Relaxed structures from a DFT study of an O vacancy holding one H in amorphous In-Ga-Zn oxide (In:Ga:Zn = 1:1:4)

They can include metastable forms and reference structures, such as a clean host or a free molecule. Learned potentials proposed many of the starting structures, and made any amorphous part.

A periodic cell (Ga12HIn12O83Zn48, charge +1), relaxed in r2SCAN:
156
Lattice="12.5209 0 0 0 12.5209 0 0 0 12.5209" pbc="T T T"
Zn 11.033 11.217 0.067
Zn 11.819 8.095 0.22
Zn 11.217 2.031 0.289
O 3.116 3.699 0.333
O 5.971 4.289 0.264
Ga 7.302 7.631 0.329
Zn 7.617 10.662 0.272
O 8.547 8.992 0.429
O 5.28 1.064 0.586
In 9.848 5.261 0.642
Ga 3.689 1.948 0.677
O 5.707 8.468 0.717
O 8.471 3.756 0.971
In 2.041 9.429 0.981
O 0.404 2.668 1.134
O 0.803 5.42 1.206
In 1.154 0.516 1.282
O 8.139 6.474 1.573
O 12.447 8.631 1.927
In 9.23 0.037 2.017
O 1.964 11.215 2.003
O 10.889 11.292 2.035
Zn 6.256 0.422 2.076
O 10.439 1.762 2.065
In 6.666 4.791 2.139
O 7.422 11.327 2.058
Ga 12.426 4.169 2.215
O 2.896 8.034 2.246
O 2.885 1.401 2.271
Zn 1.373 6.853 2.357
O 10.732 4.867 2.542
Zn 8.968 2.939 2.742
In 4.919 8.364 2.683
Ga 11.353 9.771 2.872
O 7.82 1.295 2.976
Zn 8.606 7.69 2.974
O 5.429 6.327 3.165
Zn 3.364 11.688 3.236
O 5.127 3.557 3.275
O 0.453 0.642 3.435
O 5.008 0.241 3.637
O 6.881 8.544 3.604
O 9.709 9.192 3.602
Zn 7.851 10.21 3.567
Zn 1.87 2.1 3.708
O 8.058 4.425 3.738
O 0.399 3.371 3.832
Zn 11.419 1.717 3.85
O 0.59 6.519 4.07
Ga 4.967 2.001 4.184
Zn 4.37 5.098 4.227
Zn 9.792 5.339 4.228
O 4.414 10.04 4.158
O 12.373 10.064 4.388
Ga 0.574 11.742 4.629
O 9.847 2.152 4.83
Zn 6.673 7.038 4.817
Zn 8.241 0.937 4.885
Zn 0.422 8.235 4.885
O 8.857 6.976 4.965
Zn 5.644 11.383 4.963
O 7.582 11.409 5.03
O 2.374 11.678 5.082
O 3.305 2.049 5.211
Zn 7.045 4.001 5.346
In 0.491 4.858 5.297
O 6.412 2.158 5.374
O 2.802 4.89 5.375
Zn 10.019 8.699 5.471
O 5.745 5.482 5.731
Zn 3.133 9.871 5.699
O 10.947 4.91 5.822
O 12.034 0.031 5.925
O 1.973 8.388 6.049
O 11.534 7.944 6.337
Zn 3.225 0.334 6.4
Ga 2.796 3.34 6.437
Zn 9.91 3.296 6.364
Zn 2.595 6.609 6.435
O 5.147 0.005 6.667
O 0.928 3.104 6.78
O 8.264 4.4 6.797
Zn 8.379 6.329 6.808
O 8.209 0.621 6.919
Zn 8.088 11.122 6.906
Ga 6.457 1.275 7.021
O 9.9 10.238 7.023
O 6.856 7.585 7.068
O 0.901 5.848 7.246
Ga 11.445 11.346 7.242
Zn 0.363 1.271 7.291
Ga 5.572 6.269 7.411
In 11.28 6.224 7.49
O 0.371 10.384 7.637
O 3.523 10.4 7.639
O 3.943 6.959 7.699
Zn 0.689 8.495 7.682
O 2.165 0.716 7.997
O 3.272 3.591 8.174
O 6.694 10.588 8.163
Zn 9.639 0.877 8.285
O 6.381 2.469 8.34
O 9.913 2.773 8.251
O 9.406 6.721 8.419
Zn 1.902 11.244 8.437
Zn 4.973 11.485 8.42
O 11.57 0.303 8.487
Zn 7.982 3.503 8.543
Zn 10.025 8.8 8.488
Zn 3.724 8.686 8.601
In 1.182 4.301 8.701
Zn 6.789 8.67 8.709
Zn 5.107 3.742 8.997
O 6.155 5.427 8.951
O 11.727 8.056 9.147
O 11.723 5.045 9.249
O 1.904 8.581 9.276
O 9.028 12.153 9.598
O 8.535 9.078 9.688
Zn 8.101 6.06 9.799
In 2.929 1.716 9.872
O 5.205 8.42 9.89
Zn 7.668 10.88 9.864
O 4.304 0.014 9.955
In 10.538 3.533 10.136
O 1.072 2.792 10.194
O 8.537 4.227 10.329
Zn 11.34 6.599 10.341
O 1.182 11.418 10.253
Zn 12.259 0.293 10.387
Zn 0.396 9.572 10.371
H 2.858 5.288 10.496
O 1.884 5.45 10.491
O 4.45 2.989 10.632
Zn 5.27 6.539 10.601
Zn 2.102 7.376 10.7
O 10.522 1.636 10.986
Ga 8.937 0.674 11.091
O 7.38 1.573 11.181
O 7.136 6.818 11.238
Zn 5.749 0.493 11.281
Zn 9.519 8.797 11.319
O 6.42 11.034 11.343
Zn 2.897 11.683 11.277
O 11.255 9.672 11.525
Zn 5.143 9.492 11.599
Ga 4.446 4.507 11.812
Zn 7.416 3.345 11.884
O 2.556 0.964 12.015
O 11.327 4.134 12.014
O 10.446 6.934 11.962
O 1.088 8.3 11.98
In 1.114 3.966 12.108
O 3.411 10.082 12.079
O 12.212 0.21 12.365
O 9.174 12.022 12.492

A periodic cell (Ga12HIn12O83Zn48, charge +1), relaxed in HSE06:
156
Lattice="12.5209 0 0 0 12.5209 0 0 0 12.5209" pbc="T T T"
Zn 11.048 11.221 0.05
Zn 11.848 8.144 0.187
Zn 11.222 2.032 0.293
O 3.112 3.711 0.329
O 5.963 4.302 0.272
Ga 7.321 7.63 0.308
Zn 7.644 10.657 0.266
O 8.564 8.985 0.384
O 5.277 1.079 0.601
In 9.87 5.284 0.645
Ga 3.693 1.969 0.694
O 5.73 8.459 0.711
O 8.491 3.79 0.934
In 2.079 9.453 0.989
O 0.387 2.689 1.129
O 0.827 5.425 1.199
In 1.169 0.53 1.287
O 8.144 6.483 1.561
O 12.431 8.617 1.93
In 9.241 0.025 2.005
O 1.959 11.23 2.007
O 7.438 11.326 2.046
O 10.876 11.271 2.022
Zn 6.258 0.41 2.082
O 10.421 1.761 2.056
In 6.661 4.82 2.127
Ga 12.44 4.197 2.208
O 2.906 8.054 2.247
O 2.864 1.439 2.272
Zn 1.352 6.886 2.349
O 10.75 4.895 2.53
Zn 8.924 2.924 2.678
In 4.928 8.349 2.657
Ga 11.347 9.761 2.868
O 7.839 1.269 2.969
Zn 8.589 7.689 2.979
O 5.426 6.328 3.149
O 5.134 3.553 3.282
Zn 3.364 11.644 3.26
O 0.439 0.645 3.457
O 4.994 0.241 3.63
O 6.865 8.551 3.591
O 9.702 9.195 3.6
Zn 7.847 10.212 3.561
Zn 1.854 2.104 3.723
O 8.055 4.404 3.699
Zn 11.413 1.76 3.813
O 0.389 3.39 3.825
O 0.617 6.518 4.081
Ga 4.951 1.997 4.181
Zn 4.367 5.095 4.215
Zn 9.784 5.318 4.219
O 4.415 10.026 4.173
O 12.376 10.056 4.372
Ga 0.573 11.728 4.618
Zn 6.658 7.068 4.829
Zn 8.253 0.936 4.887
O 9.876 2.11 4.869
O 8.842 6.963 4.934
Zn 0.404 8.225 4.906
Zn 5.64 11.392 4.968
O 7.577 11.402 5.028
O 2.368 11.663 5.089
O 3.299 2.055 5.216
Zn 7.025 3.992 5.304
In 0.471 4.864 5.297
O 6.402 2.143 5.359
O 2.789 4.893 5.362
Zn 10.014 8.695 5.461
O 5.74 5.485 5.712
Zn 3.135 9.859 5.714
O 10.941 4.92 5.828
O 12.112 12.445 6.007
O 1.93 8.412 6.096
O 11.512 7.935 6.336
Zn 3.22 0.337 6.396
Zn 9.91 3.298 6.369
Ga 2.776 3.355 6.425
Zn 2.563 6.608 6.438
O 5.141 0.006 6.668
O 0.918 3.09 6.769
O 8.243 4.375 6.756
Zn 8.369 6.301 6.771
O 8.192 0.618 6.922
Zn 8.095 11.124 6.901
Ga 6.449 1.277 7.008
O 6.852 7.583 7.031
O 9.906 10.234 7.042
O 0.891 5.816 7.242
Zn 0.371 1.257 7.304
Ga 11.447 11.322 7.334
Ga 5.564 6.278 7.385
In 11.28 6.221 7.513
O 3.952 7.005 7.635
Zn 0.685 8.464 7.725
O 3.5 10.412 7.657
O 2.178 0.718 8.005
O 0.248 10.323 8.003
O 3.244 3.618 8.155
O 6.696 10.593 8.16
Zn 9.628 0.881 8.286
O 6.352 2.473 8.317
O 9.878 2.772 8.258
O 9.373 6.687 8.375
Zn 4.971 11.489 8.421
O 11.567 0.331 8.513
Zn 7.959 3.501 8.512
Zn 10.042 8.744 8.473
Zn 1.902 11.267 8.467
Zn 3.709 8.684 8.607
In 1.165 4.262 8.694
Zn 6.794 8.676 8.677
O 6.129 5.438 8.923
Zn 5.081 3.749 8.977
O 11.709 7.887 9.107
O 11.712 4.969 9.219
O 1.911 8.55 9.318
O 9.019 12.172 9.605
O 8.553 9.064 9.665
Zn 8.087 6.057 9.773
In 2.941 1.709 9.898
O 5.212 8.44 9.874
Zn 7.691 10.864 9.851
O 4.321 0.032 9.965
In 10.495 3.525 10.137
O 1.092 2.768 10.2
O 8.512 4.226 10.302
Zn 0.435 9.644 10.323
O 1.252 11.49 10.304
Zn 12.315 0.344 10.404
Zn 11.391 6.488 10.384
H 2.814 5.263 10.477
O 1.85 5.434 10.489
O 4.427 3.019 10.62
Zn 5.276 6.561 10.585
Zn 2.105 7.357 10.751
O 10.512 1.657 11.009
Ga 8.938 0.68 11.098
O 7.389 1.579 11.205
O 7.144 6.818 11.223
Zn 5.769 0.491 11.303
Zn 9.555 8.779 11.29
O 6.449 11.038 11.337
Zn 2.95 11.707 11.319
O 11.286 9.692 11.469
Zn 5.17 9.5 11.596
Ga 4.438 4.522 11.816
Zn 7.411 3.368 11.872
O 2.57 0.986 12.04
O 11.337 4.187 11.974
O 10.478 6.942 11.966
O 1.129 8.347 12.003
In 1.116 3.961 12.107
O 3.475 10.128 12.148
O 12.225 0.225 12.386
O 9.191 12.027 12.489

A periodic cell (Ga12HIn12O83Zn48, charge +1), relaxed in r2SCAN:
156
Lattice="12.5209 0 0 0 12.5209 0 0 0 12.5209" pbc="T T T"
Zn 11.116 11.194 0.024
O 5.92 4.487 0.175
Ga 7.378 7.563 0.209
Zn 11.998 8.009 0.198
Zn 7.721 10.687 0.192
Zn 11.241 2.066 0.267
O 8.531 8.964 0.277
O 3.096 3.779 0.355
H 4.972 7.582 0.417
O 5.314 1.172 0.6
In 9.868 5.267 0.61
Ga 3.708 2.038 0.721
O 5.632 8.237 0.704
O 8.404 3.8 0.938
In 2.123 9.474 1.017
O 0.421 2.717 1.136
In 1.181 0.575 1.292
O 0.766 5.492 1.26
O 8.161 6.488 1.52
O 12.5 8.617 1.938
In 9.277 0.026 1.986
O 10.441 1.779 2.035
O 1.974 11.256 2.028
O 7.439 11.315 1.985
O 10.918 11.261 1.997
Zn 6.277 0.419 2.056
In 6.648 4.787 2.095
Ga 12.425 4.201 2.227
O 2.903 1.471 2.312
O 2.946 8.029 2.254
Zn 1.315 6.931 2.431
O 10.705 4.854 2.527
Zn 8.946 2.938 2.676
Zn 8.615 7.698 2.925
In 4.875 8.382 2.888
Ga 11.387 9.755 2.861
O 7.853 1.264 2.95
O 5.107 3.546 3.221
O 5.427 6.328 3.172
Zn 3.359 11.722 3.271
O 0.445 0.67 3.449
O 6.88 8.568 3.541
Zn 7.861 10.236 3.526
O 5.02 0.223 3.621
O 9.708 9.2 3.56
Zn 1.85 2.14 3.742
O 8.031 4.408 3.695
Zn 11.412 1.77 3.825
O 0.37 3.399 3.847
Ga 4.934 1.996 4.15
Zn 4.357 5.072 4.216
Zn 9.773 5.308 4.21
O 0.616 6.574 4.171
O 4.399 10.035 4.252
O 12.371 10.077 4.393
Ga 0.565 11.759 4.63
O 9.853 2.15 4.833
Zn 6.706 7.002 4.767
Zn 8.255 0.941 4.867
O 8.808 6.961 4.875
Zn 0.347 8.265 5.036
Zn 5.654 11.395 4.997
O 7.591 11.399 5.009
O 2.368 11.693 5.094
O 3.303 2.065 5.222
O 6.391 2.138 5.331
Zn 7.03 3.973 5.304
In 0.446 4.869 5.343
O 2.787 4.894 5.362
Zn 9.964 8.713 5.436
O 5.731 5.447 5.696
O 10.901 4.928 5.822
Zn 3.08 9.899 5.774
O 12.087 12.503 5.996
O 1.915 8.433 6.171
Zn 3.219 0.358 6.414
Zn 9.901 3.298 6.371
Ga 2.76 3.363 6.447
Zn 2.547 6.617 6.406
O 11.403 7.947 6.359
O 5.14 0.001 6.666
Zn 8.368 6.302 6.725
O 0.909 3.114 6.777
O 8.222 4.379 6.764
O 8.195 0.63 6.894
Zn 8.127 11.137 6.889
Ga 6.446 1.284 6.993
O 6.843 7.595 6.964
O 9.919 10.26 7.045
Zn 0.365 1.3 7.319
O 0.894 5.862 7.27
Ga 5.555 6.293 7.337
Ga 11.489 11.312 7.315
In 11.24 6.224 7.551
O 3.945 7.02 7.605
O 3.512 10.441 7.692
Zn 0.746 8.415 7.885
O 0.349 10.312 7.856
O 2.18 0.732 8.016
O 6.727 10.6 8.145
O 9.824 2.736 8.236
O 3.237 3.623 8.181
Zn 9.659 0.848 8.255
O 6.32 2.471 8.317
O 9.306 6.739 8.331
Zn 5.003 11.503 8.431
O 11.608 0.311 8.525
Zn 7.94 3.48 8.509
Zn 10.105 8.73 8.459
Zn 1.897 11.293 8.482
Zn 3.702 8.692 8.569
Zn 6.886 8.672 8.607
In 1.177 4.356 8.795
Zn 5.072 3.787 8.944
O 6.07 5.488 8.92
O 11.622 4.883 9.124
O 11.747 7.821 9.11
O 2.003 8.441 9.451
O 9.031 12.177 9.588
Zn 8.112 6.082 9.729
O 8.617 9.058 9.679
O 5.268 8.504 9.793
Zn 7.753 10.835 9.831
In 2.953 1.759 9.886
O 4.35 0.065 9.978
In 10.454 3.52 10.121
O 1.103 2.756 10.212
O 8.461 4.24 10.289
O 1.295 11.446 10.34
Zn 12.333 0.342 10.403
Zn 11.909 6.381 10.469
Zn 5.2 6.613 10.462
Zn 0.663 9.545 10.514
O 4.436 3.112 10.623
O 1.249 5.584 10.621
Zn 2.412 7.121 10.848
O 10.541 1.636 10.975
Ga 8.957 0.692 11.08
O 7.072 6.806 11.14
O 7.409 1.608 11.21
Zn 5.783 0.55 11.297
Zn 9.712 8.677 11.258
Zn 5.14 9.668 11.346
O 6.482 11.084 11.302
Zn 2.974 11.759 11.359
O 11.419 9.626 11.527
Zn 7.339 3.42 11.837
Ga 4.332 4.615 11.772
O 10.61 6.889 11.902
O 11.272 4.097 12.013
O 1.315 8.262 12.047
O 2.603 1.028 12.067
In 1.091 4.047 12.103
O 3.599 10.222 12.243
O 12.248 0.236 12.376
O 9.246 12.012 12.456

A periodic cell (Ga12HIn12O83Zn48, charge +1), relaxed in HSE06:
156
Lattice="12.5209 0 0 0 12.5209 0 0 0 12.5209" pbc="T T T"
Zn 11.112 11.203 0.041
O 5.915 4.494 0.186
Ga 7.385 7.558 0.205
Zn 11.987 8.044 0.203
Zn 7.73 10.692 0.198
Zn 11.247 2.073 0.264
O 3.095 3.77 0.346
O 8.523 8.963 0.258
H 4.984 7.559 0.415
O 5.301 1.164 0.607
In 9.882 5.273 0.615
Ga 3.701 2.033 0.721
O 5.636 8.216 0.703
O 8.411 3.829 0.927
In 2.157 9.476 1.011
O 0.418 2.725 1.13
In 1.186 0.576 1.291
O 0.792 5.484 1.268
O 8.165 6.494 1.516
In 9.274 0.031 1.977
O 10.431 1.78 2.026
O 12.473 8.606 1.957
O 1.986 11.257 2
O 7.448 11.321 1.985
O 10.891 11.255 2.009
Zn 6.272 0.415 2.064
In 6.646 4.803 2.092
Ga 12.434 4.207 2.223
O 2.883 1.48 2.302
O 2.951 8.045 2.259
Zn 1.296 6.948 2.437
O 10.721 4.87 2.518
Zn 8.923 2.931 2.644
O 7.861 1.254 2.944
Zn 8.602 7.7 2.931
In 4.877 8.374 2.884
Ga 11.377 9.757 2.871
O 5.114 3.544 3.23
O 5.426 6.333 3.167
Zn 3.35 11.696 3.283
O 0.441 0.66 3.45
O 6.867 8.574 3.538
Zn 7.857 10.239 3.525
O 5.003 0.231 3.619
O 9.7 9.201 3.566
Zn 1.841 2.134 3.744
O 8.028 4.4 3.673
Zn 11.41 1.784 3.802
O 0.368 3.406 3.842
Ga 4.926 1.997 4.157
Zn 4.36 5.068 4.213
Zn 9.772 5.293 4.205
O 0.631 6.573 4.19
O 4.395 10.026 4.251
O 12.369 10.078 4.391
Ga 0.56 11.757 4.635
O 9.867 2.132 4.846
Zn 6.703 7.014 4.774
Zn 8.26 0.947 4.867
O 8.802 6.949 4.862
Zn 5.644 11.405 4.995
O 7.58 11.399 5.007
Zn 0.336 8.261 5.059
O 2.362 11.687 5.097
O 3.297 2.071 5.227
O 6.387 2.134 5.327
Zn 7.025 3.972 5.285
In 0.442 4.866 5.34
O 2.782 4.894 5.357
Zn 9.957 8.701 5.431
O 5.736 5.451 5.689
O 10.907 4.929 5.823
Zn 3.077 9.893 5.785
O 12.108 12.482 6.017
O 1.898 8.438 6.192
Zn 3.215 0.363 6.413
Zn 9.908 3.297 6.372
Ga 2.744 3.372 6.443
Zn 2.533 6.614 6.411
O 11.381 7.935 6.37
O 5.137 0.009 6.667
O 8.222 4.366 6.743
Zn 8.374 6.285 6.718
O 0.903 3.109 6.77
O 8.188 0.634 6.895
Zn 8.13 11.147 6.882
Ga 6.446 1.286 6.987
O 6.855 7.586 6.957
O 9.925 10.269 7.045
Zn 0.373 1.294 7.329
O 0.891 5.837 7.27
Ga 5.558 6.297 7.325
Ga 11.493 11.308 7.332
In 11.253 6.21 7.556
O 3.961 7.048 7.56
O 3.508 10.441 7.7
Zn 0.747 8.415 7.91
O 0.327 10.306 7.919
O 2.187 0.735 8.025
O 6.731 10.608 8.143
O 9.822 2.737 8.241
O 3.221 3.642 8.169
Zn 9.658 0.852 8.261
O 6.313 2.475 8.302
O 9.32 6.72 8.315
Zn 10.116 8.713 8.436
Zn 5.001 11.506 8.425
O 11.605 0.308 8.531
Zn 7.938 3.476 8.493
Zn 1.895 11.297 8.49
Zn 3.698 8.684 8.575
Zn 6.885 8.682 8.59
In 1.179 4.348 8.802
Zn 5.059 3.784 8.932
O 6.064 5.484 8.898
O 11.626 4.861 9.12
O 11.746 7.79 9.107
O 2.008 8.436 9.469
O 9.017 12.197 9.597
Zn 8.133 6.075 9.726
O 8.632 9.052 9.659
O 5.274 8.507 9.786
Zn 7.769 10.828 9.822
In 2.959 1.759 9.903
O 4.351 0.073 9.982
In 10.446 3.519 10.121
O 1.126 2.762 10.216
O 8.464 4.235 10.274
Zn 12.342 0.339 10.41
Zn 5.238 6.612 10.446
O 1.304 11.453 10.353
Zn 11.895 6.354 10.474
Zn 0.669 9.561 10.523
O 4.425 3.122 10.615
O 1.243 5.57 10.627
Zn 2.381 7.119 10.87
O 10.535 1.646 10.979
Ga 8.954 0.702 11.087
O 7.1 6.806 11.135
O 7.412 1.614 11.232
Zn 5.792 0.549 11.306
Zn 9.713 8.677 11.251
Zn 5.159 9.669 11.343
O 6.499 11.082 11.298
Zn 2.987 11.761 11.361
O 11.414 9.638 11.529
Zn 7.344 3.436 11.836
Ga 4.328 4.614 11.777
O 10.615 6.889 11.913
O 11.27 4.11 12.002
O 2.603 1.025 12.069
In 1.097 4.047 12.108
O 1.311 8.285 12.065
O 3.611 10.216 12.234
O 12.251 0.239 12.387
O 9.246 12.025 12.46

A periodic cell (Ga12HIn12O83Zn48, charge +1), relaxed in r2SCAN:
156
Lattice="12.5209 0 0 0 12.5209 0 0 0 12.5209" pbc="T T T"
O 6.028 4.571 0.036
Zn 11.791 8.154 0.112
Zn 11.208 2.154 0.278
Zn 7.581 10.715 0.25
O 3.085 3.421 0.406
Ga 7.474 7.724 0.393
O 8.665 9.13 0.39
O 5.111 1.467 0.583
In 9.976 5.359 0.646
O 5.83 8.47 0.66
Ga 3.235 1.6 0.807
O 8.494 3.898 0.92
In 1.931 9.284 1.066
O 0.41 2.637 1.158
O 0.853 5.404 1.196
In 0.681 0.267 1.545
O 8.327 6.588 1.608
O 12.311 8.711 1.835
In 9.213 0.086 1.999
Zn 6.22 0.601 2.012
In 6.764 4.867 2.05
O 7.344 11.435 2.012
O 10.99 11.446 1.961
O 10.444 1.795 2.068
O 1.718 11.05 2.126
Ga 12.493 4.177 2.233
O 2.973 7.992 2.288
O 2.604 1.049 2.394
O 10.772 4.832 2.534
Zn 2.007 6.313 2.538
In 4.98 8.401 2.608
Zn 8.99 2.993 2.678
H 2.99 5.028 2.825
Ga 11.325 9.87 2.793
O 7.808 1.375 2.914
O 5.561 6.342 3.039
Zn 8.697 7.781 3.09
O 5.235 3.534 3.178
Zn 3.24 11.666 3.224
O 4.973 0.321 3.549
Zn 7.779 10.292 3.524
O 0.28 0.613 3.625
O 6.879 8.608 3.571
O 9.697 9.387 3.641
O 8.077 4.412 3.676
Zn 1.797 2.028 3.82
Zn 11.351 1.851 3.905
O 0.377 3.343 3.868
Zn 4.229 5.095 3.923
O 0.689 6.43 4.006
O 4.398 10.126 4.096
Ga 4.988 2.054 4.186
Zn 9.812 5.334 4.204
O 12.234 10.043 4.441
Zn 6.692 6.928 4.648
O 8.763 6.882 4.847
Zn 0.453 8.138 4.759
Ga 0.496 11.695 4.781
Zn 8.203 1.01 4.857
O 9.786 2.206 4.872
Zn 5.623 11.48 4.882
O 7.565 11.495 4.992
O 2.314 11.658 5.113
O 3.307 2.058 5.21
Zn 7.015 4.06 5.262
In 0.531 4.85 5.34
O 6.419 2.193 5.381
O 2.816 4.866 5.481
Zn 10.413 9.241 5.472
O 5.649 5.477 5.607
Zn 3.176 9.849 5.645
O 10.969 4.945 5.81
O 1.965 8.405 5.985
O 12.049 12.503 6.121
O 11.594 7.987 6.286
Zn 3.22 0.331 6.381
Zn 9.865 3.39 6.381
Zn 2.614 6.617 6.403
Ga 2.801 3.331 6.489
O 5.147 0.049 6.644
O 8.205 4.505 6.742
Zn 8.411 6.442 6.725
O 0.93 3.105 6.819
O 8.204 0.644 6.906
Zn 8.099 11.179 6.861
Ga 6.469 1.314 7.032
O 6.815 7.534 7.079
O 9.944 10.344 7.114
O 0.942 5.885 7.282
Ga 5.539 6.201 7.306
Zn 0.355 1.325 7.373
In 11.33 6.275 7.481
Ga 11.458 11.428 7.51
Zn 0.753 8.453 7.644
O 3.559 10.363 7.585
O 3.957 6.964 7.677
O 0.267 10.315 7.946
O 2.148 0.645 7.98
O 6.718 10.619 8.119
O 9.805 2.815 8.231
Zn 9.566 0.946 8.317
O 3.228 3.475 8.261
O 9.457 6.847 8.3
O 6.415 2.485 8.373
Zn 1.96 11.173 8.428
Zn 4.983 11.479 8.362
Zn 7.902 3.725 8.502
Zn 10.165 8.787 8.508
Zn 3.821 8.663 8.582
Zn 6.879 8.72 8.573
O 11.564 0.421 8.652
In 1.211 4.325 8.778
O 5.981 5.322 8.909
Zn 5.028 3.643 9.034
O 11.671 4.932 9.096
O 11.839 7.901 9.152
O 2.012 8.599 9.251
O 8.58 9.136 9.619
O 8.89 12.278 9.629
In 2.851 1.561 9.874
O 5.319 8.445 9.903
Zn 7.636 10.896 9.86
O 4.271 12.416 9.932
Zn 8.833 6.319 10.037
In 10.549 3.519 10.08
O 1.059 2.705 10.214
O 8.603 4.391 10.247
Zn 0.394 9.586 10.249
O 1.257 11.408 10.247
Zn 5.936 6.65 10.279
Zn 12.453 0.369 10.437
Zn 11.938 6.355 10.464
O 4.533 2.669 10.608
O 1.384 5.535 10.59
Zn 1.992 7.307 10.592
Ga 8.818 0.769 11.136
O 10.347 1.764 11.093
Zn 5.672 0.608 11.158
Zn 9.558 8.826 11.243
O 7.51 6.852 11.298
O 6.377 11.118 11.335
Zn 2.888 11.488 11.332
O 7.28 1.697 11.359
O 11.257 9.741 11.392
Zn 5.15 9.514 11.617
Zn 7.608 3.575 11.748
O 10.503 6.908 11.734
O 2.441 0.758 11.935
O 1.075 8.345 11.905
O 11.357 4.194 11.965
In 1.156 3.991 12.112
O 12.114 0.261 12.328
Ga 4.801 3.312 12.296
O 3.484 10.055 12.347
Zn 10.926 11.256 12.447
O 9.114 12.07 12.487

A periodic cell (Ga12HIn12O83Zn48, charge +1), relaxed in HSE06:
156
Lattice="12.5209 0 0 0 12.5209 0 0 0 12.5209" pbc="T T T"
O 6.017 4.523 0.101
Zn 11.804 8.181 0.085
Zn 7.586 10.731 0.264
Zn 11.238 2.07 0.351
O 3.054 3.401 0.403
Ga 7.47 7.734 0.377
O 8.646 9.143 0.386
O 5.045 1.443 0.587
In 9.973 5.416 0.628
O 5.831 8.479 0.662
Ga 3.15 1.572 0.75
O 8.539 3.935 0.894
In 1.968 9.242 1.03
O 0.322 2.806 1.098
O 0.889 5.49 1.193
In 0.591 0.083 1.647
O 8.302 6.604 1.602
O 12.316 8.711 1.819
In 9.222 0.06 2.023
Zn 6.209 0.603 2.01
O 7.362 11.44 2.027
O 11.027 11.438 1.955
O 10.443 1.76 2.121
In 6.775 4.889 2.058
O 1.732 10.959 2.147
Ga 12.498 4.294 2.235
O 2.484 1 2.312
O 3.012 7.999 2.277
O 10.775 4.914 2.504
Zn 8.962 2.977 2.614
Zn 2.046 6.334 2.557
In 5.004 8.395 2.602
H 2.993 5.011 2.836
Ga 11.333 9.847 2.789
O 7.814 1.362 2.899
O 5.571 6.348 3.039
Zn 8.694 7.787 3.094
O 5.252 3.531 3.198
Zn 3.237 11.62 3.23
O 4.938 0.33 3.527
Zn 7.79 10.288 3.538
O 6.878 8.616 3.573
O 9.711 9.392 3.646
O 0.257 0.591 3.678
O 8.084 4.382 3.652
Zn 1.78 2.021 3.769
O 0.375 3.362 3.829
Zn 11.357 1.9 3.919
Zn 4.245 5.088 3.931
O 0.692 6.401 4.01
O 4.414 10.117 4.106
Ga 4.985 2.052 4.19
Zn 9.808 5.317 4.197
O 12.224 10.035 4.446
Zn 6.693 6.935 4.649
O 8.744 6.854 4.824
Zn 0.445 8.101 4.785
Ga 0.489 11.674 4.833
Zn 8.212 1.028 4.865
O 9.806 2.182 4.928
Zn 5.625 11.497 4.869
O 7.57 11.509 4.987
O 2.31 11.627 5.107
O 3.29 2.046 5.178
Zn 7.017 4.054 5.246
In 0.53 4.829 5.342
O 6.42 2.179 5.375
O 2.819 4.846 5.487
Zn 10.463 9.302 5.492
O 5.664 5.481 5.606
Zn 3.182 9.82 5.648
O 10.974 4.944 5.809
O 1.951 8.394 5.993
O 12.081 12.445 6.196
O 11.587 7.983 6.31
Zn 3.223 0.315 6.351
Zn 9.869 3.398 6.409
Zn 2.6 6.596 6.421
Ga 2.786 3.306 6.469
O 5.151 0.051 6.626
O 8.199 4.497 6.731
Zn 8.422 6.434 6.71
O 0.926 3.071 6.793
O 8.195 0.641 6.93
Zn 8.113 11.185 6.851
Ga 6.468 1.313 7.03
O 6.836 7.542 7.077
O 9.959 10.354 7.142
O 0.945 5.834 7.269
Ga 5.552 6.225 7.29
Zn 0.361 1.304 7.423
In 11.347 6.26 7.497
O 3.978 7.003 7.626
O 3.554 10.36 7.583
Ga 11.459 11.43 7.608
Zn 0.739 8.434 7.661
O 2.175 0.624 7.957
O 0.221 10.272 8.066
O 6.745 10.632 8.124
O 3.216 3.425 8.243
Zn 9.573 0.935 8.333
O 6.383 2.499 8.35
O 9.768 2.805 8.259
O 9.456 6.822 8.289
Zn 4.996 11.465 8.332
Zn 1.953 11.165 8.423
Zn 7.889 3.709 8.488
Zn 10.19 8.742 8.521
Zn 3.802 8.66 8.587
Zn 6.893 8.735 8.568
O 11.568 0.436 8.708
In 1.182 4.248 8.755
O 5.945 5.358 8.902
Zn 5.017 3.677 9.027
O 11.676 4.85 9.025
O 11.835 7.774 9.177
O 1.999 8.569 9.244
O 8.601 9.137 9.617
O 8.888 12.334 9.694
In 2.932 1.582 9.801
O 5.314 8.475 9.888
Zn 7.673 10.909 9.857
O 4.323 12.434 9.896
Zn 8.767 6.327 10.011
O 1.017 2.557 10.135
In 10.514 3.532 10.079
O 8.573 4.401 10.233
Zn 0.412 9.616 10.245
O 1.295 11.421 10.246
Zn 5.883 6.677 10.275
Zn 0.2 0.553 10.489
O 1.475 5.426 10.531
Zn 11.825 6.203 10.522
Zn 1.894 7.243 10.544
O 4.525 2.73 10.611
Zn 5.68 0.588 11.173
Ga 8.804 0.815 11.193
O 10.261 1.908 11.252
O 7.46 6.854 11.29
Zn 9.566 8.84 11.255
O 6.402 11.121 11.338
Zn 2.935 11.499 11.291
O 7.252 1.707 11.417
O 11.271 9.767 11.37
Zn 5.16 9.525 11.619
O 2.466 0.783 11.808
Zn 7.601 3.595 11.755
O 11.417 4.508 11.78
O 10.427 7 11.77
O 1.089 8.33 11.888
In 1.165 4.07 12.129
Ga 4.784 3.279 12.33
O 3.496 10.082 12.348
O 12.17 0.281 12.364
Zn 10.937 11.305 12.377
O 9.136 12.096 12.515
